Relaxed crystal structures

Ba5Bi2O2 (Cc), relaxed in r2SCAN+rVV10:
{"group": "Ia", "cell": {"a": 22.512, "b": 7.567, "c": 7.512, "beta": 89.72}, "sites": [["Bi", "4a", 0.1129, 0.002, 0.492], ["Bi", "4a", 0.3889, 0.0009, 0.4965], ["O", "4a", 0.0148, 0.0019, 0.0012], ["O", "4a", 0.2502, 0.9253, 0.9719], ["Ba", "4a", 0.9989, 0.2523, 0.2493], ["Ba", "4a", 0.5063, 0.2522, 0.2489], ["Ba", "4a", 0.1401, 0.0273, 0.0125], ["Ba", "4a", 0.3521, 0.0303, 0.0188], ["Ba", "4a", 0.2489, 0.8658, 0.6359]]}

Ba5Bi2O2 (P4/mmm), relaxed in HSEsol:
{"group": "P4/mmm", "cell": {"a": 5.321, "c": 10.534}, "sites": [["Ba", "1a", 0, 0, 0], ["Ba", "4i", 0, 0.5, 0.2798], ["Bi", "1c", 0.5, 0.5, 0], ["Bi", "1d", 0.5, 0.5, 0.5], ["O", "2g", 0, 0, 0.2403]]}

Ba5Bi2O2 (Cc), relaxed in HSEsol:
{"group": "Ia", "cell": {"a": 22.523, "b": 7.491, "c": 7.435, "beta": 89.7}, "sites": [["Bi", "4a", 0.1129, 0.0022, 0.492], ["Bi", "4a", 0.3902, 0.0009, 0.4968], ["O", "4a", 0.0182, 0.0018, 0.0005], ["O", "4a", 0.251, 0.9211, 0.9675], ["Ba", "4a", 1.0007, 0.2522, 0.2488], ["Ba", "4a", 0.507, 0.2519, 0.2484], ["Ba", "4a", 0.1401, 0.0238, 0.0105], ["Ba", "4a", 0.3516, 0.027, 0.0172], ["Ba", "4a", 0.2493, 0.8705, 0.6297]]}

Ba8Bi4O3 (I4/mmm), relaxed in r2SCAN+rVV10:
{"group": "I4/mmm", "cell": {"a": 5.167, "c": 39.312}, "sites": [["Ba", "4c", 0, 0.5, 0], ["Ba", "4d", 0, 0.5, 0.25], ["Ba", "4e", 0, 0, 0.0824], ["Ba", "4e", 0, 0, 0.3342], ["Bi", "4e", 0, 0, 0.1724], ["Bi", "4e", 0, 0, 0.434], ["O", "2a", 0, 0, 0], ["O", "4e", 0, 0, 0.2723]]}

Ba8Bi4O3 (C2), relaxed in r2SCAN+rVV10:
{"group": "C2", "cell": {"a": 11.156, "b": 8.682, "c": 11.163, "beta": 101.73}, "sites": [["Ba", "4c", 0.0431, 0, 0.1993], ["Ba", "4c", 0.0661, 0.5086, 0.7204], ["Ba", "4c", 0.199, 0.699, 0.0493], ["Ba", "4c", 0.2217, 0.1866, 0.5599], ["Bi", "2a", 0, 0.3493, 0], ["Bi", "2b", 0, 0.849, 0.5], ["Bi", "4c", 0.2412, 0.3481, 0.2508], ["O", "2a", 0, 0.8474, 0], ["O", "4c", 0.2475, 0.8481, 0.2509]]}

Ba8Bi4O3 (C2), relaxed in r2SCAN+rVV10:
{"group": "C2", "cell": {"a": 11.568, "b": 8.655, "c": 11.261, "beta": 100.68}, "sites": [["Ba", "4c", 0.0278, 0, 0.2], ["Ba", "4c", 0.0993, 0.4606, 0.7361], ["Ba", "4c", 0.1822, 0.6887, 0.0492], ["Ba", "4c", 0.2153, 0.6563, 0.4295], ["Bi", "2a", 0, 0.332, 0], ["Bi", "2b", 0, 0.2227, 0.5], ["Bi", "4c", 0.2434, 0.329, 0.2363], ["O", "2a", 0, 0.8436, 0], ["O", "4c", 0.2106, 0.829, 0.2542]]}

Ba8Bi4OF2 (I4/mmm), relaxed in r2SCAN+rVV10:
{"group": "I4/mmm", "cell": {"a": 5.23, "c": 38.303}, "sites": [["Ba", "4c", 0, 0.5, 0], ["Ba", "4d", 0, 0.5, 0.25], ["Ba", "4e", 0, 0, 0.0836], ["Ba", "4e", 0, 0, 0.3404], ["Bi", "4e", 0, 0, 0.1787], ["Bi", "4e", 0, 0, 0.4329], ["O", "2a", 0, 0, 0], ["F", "4e", 0, 0, 0.2714]]}
